Relaxed point defects in TaBiSrO4F2 (Pc)

Each is one defect in a periodic cell, named by the atoms that it adds and removes. Nearby atoms may have rearranged, and its site needn't be the most stable one. Unless it was free, the lattice is the bulk crystal's, which may come from another functional.

One interstitial H atom (Bi8F16HO32Sr8Ta8, charge +1), loosely relaxed in r2SCAN+rVV10:
73
Lattice="7.0888 -5.3693 5.2662 7.0888 5.3693 5.2662 -3.3599 0 10.3151" pbc="T T T"
O -0.002 0.212 1.16
F 3.471 -2.562 2.587
Bi 1.619 -1.392 2.961
O -0.721 -0.294 3.726
Sr 4.566 1.131 4.212
O 5.337 -1.211 4.562
F 2.559 -0.162 4.893
F 2.8 2.482 5.356
Bi 0.849 1.437 5.473
O -1.61 0.187 6.365
O 7.218 0.249 6.448
O 6.124 2.985 6.653
Sr 3.727 -1.43 6.803
O 6.43 -2.291 6.861
O 4.454 0.818 7.12
F 1.748 0.02 7.459
Ta 6.233 -4.003 7.75
F 1.777 -2.611 7.72
Ta 6.136 1.344 7.686
Bi -0.059 -1.39 8.023
F 10.808 -2.351 8.191
Bi 8.722 -1.395 8.158
O 8.135 -3.519 8.596
O 7.925 1.936 8.609
O 6.356 -0.233 9.05
O 5.286 2.355 9.23
H 11.609 -1.399 9.36
Sr 2.877 1.193 9.355
O 5.597 -3.106 9.453
Sr 11.688 1.463 9.476
O 3.648 -1.189 9.675
O 12.289 -0.867 9.838
F 0.888 -0.139 10.058
F 9.714 -0.065 10.168
Ta 5.307 4.007 10.249
Ta 5.402 -1.368 10.311
F 9.724 2.581 10.415
F 1.067 2.459 10.502
Bi -0.867 1.384 10.605
Bi 7.877 1.349 10.738
O 7.285 -1.84 11.164
O 7.073 3.398 11.168
O 5.491 0.258 11.578
O 4.422 2.973 11.787
Sr 2.031 -1.416 11.912
O 4.742 -2.291 12.004
Sr 10.795 -1.218 12.154
O 2.749 0.81 12.345
O 11.55 1.183 12.44
F 0.037 0.071 12.613
F 8.798 0.099 12.762
Ta 4.452 1.352 12.827
Ta 4.556 -4.011 12.883
F 8.982 -2.537 13.163
Bi 7.055 -1.433 13.293
O 6.435 -3.555 13.74
O 6.212 1.945 13.761
O 4.687 -0.205 14.244
O 4.602 5.083 14.155
O 3.573 2.393 14.395
O 3.932 -3.091 14.594
Sr 9.993 1.421 14.619
O 10.698 -0.857 14.938
F 7.974 -0.061 15.281
Ta 3.743 -1.373 15.482
Ta 3.725 3.964 15.475
F 8.037 2.557 15.57
Bi 6.205 1.316 15.868
O 5.391 3.423 16.329
O 5.624 -1.873 16.361
Sr 9.17 -1.197 17.099
O 9.878 1.173 17.555
F 7.166 0.132 17.906

One interstitial H atom (Bi8F16HO32Sr8Ta8, charge -1), loosely relaxed in r2SCAN+rVV10:
73
Lattice="7.0888 -5.3693 5.2662 7.0888 5.3693 5.2662 -3.3599 0 10.3151" pbc="T T T"
F 3.495 -2.529 2.611
Bi 1.664 -1.289 3
Sr 4.546 1.341 4.445
O 5.336 -1.071 4.56
F 2.59 -0.048 4.939
O -1.595 0.186 6.438
O 7.019 -5.113 6.467
O 7.213 0.281 6.488
O 6.091 2.985 6.616
Sr 3.714 -1.415 6.763
O 6.328 -2.245 6.864
O 4.479 0.844 7.094
F 1.687 0 7.421
Ta 6.155 1.385 7.721
Ta 6.19 -3.937 7.784
F 10.718 -2.516 8.002
Bi -0.111 -1.338 8.007
Bi 8.819 -1.452 8.217
O 8.145 -3.561 8.532
O 7.864 2.087 8.611
O -2.396 -0.238 8.949
O 6.293 5.103 9.025
O 5.134 2.485 9.131
O 6.327 0 9.231
Sr 2.885 1.138 9.2
O 3.823 -1.384 9.275
Sr 11.697 1.395 9.462
O 5.754 -3.065 9.56
O 12.397 -0.918 9.704
F 0.939 -0.097 10.096
F 9.785 -0.014 10.205
F 9.775 2.663 10.331
Ta 5.243 4.03 10.256
F 9.752 -2.695 10.508
Ta 5.288 -1.158 10.457
F 1.137 2.451 10.504
Bi -0.837 1.412 10.634
Bi 7.716 -3.832 10.692
Bi 7.905 1.368 10.772
O 7.222 -1.778 11.201
O 3.883 0.184 11.228
O 6.954 3.358 11.193
O 4.347 2.905 11.816
O 6.082 0.27 11.942
O 4.636 -2.321 11.956
Sr 2.049 -1.243 12.066
Sr 10.853 -1.198 12.106
O 11.494 1.215 12.509
F 0.178 0.16 12.705
F 8.884 0.119 12.805
Ta 4.523 1.29 12.805
Ta 4.547 -3.993 12.948
H 2.706 1.027 12.936
F 8.808 2.74 12.923
F 9.054 -2.492 13.112
Bi 7.141 -1.268 13.347
O 6.384 -3.481 13.786
O 6.216 1.995 13.795
O 4.652 -0.256 14.195
O 3.792 2.354 14.491
O 3.851 -3.052 14.618
Sr 9.989 1.533 14.66
O 10.633 -0.744 15.104
F 7.956 0.077 15.358
Ta 3.626 4.015 15.436
Ta 3.713 -1.329 15.513
F 8.07 2.68 15.654
Bi 6.143 1.542 15.929
O 5.573 -1.87 16.393
O 5.425 3.583 16.423
Sr 9.103 -1.172 17.197
O 9.861 1.136 17.657
F 7.096 0.127 17.933
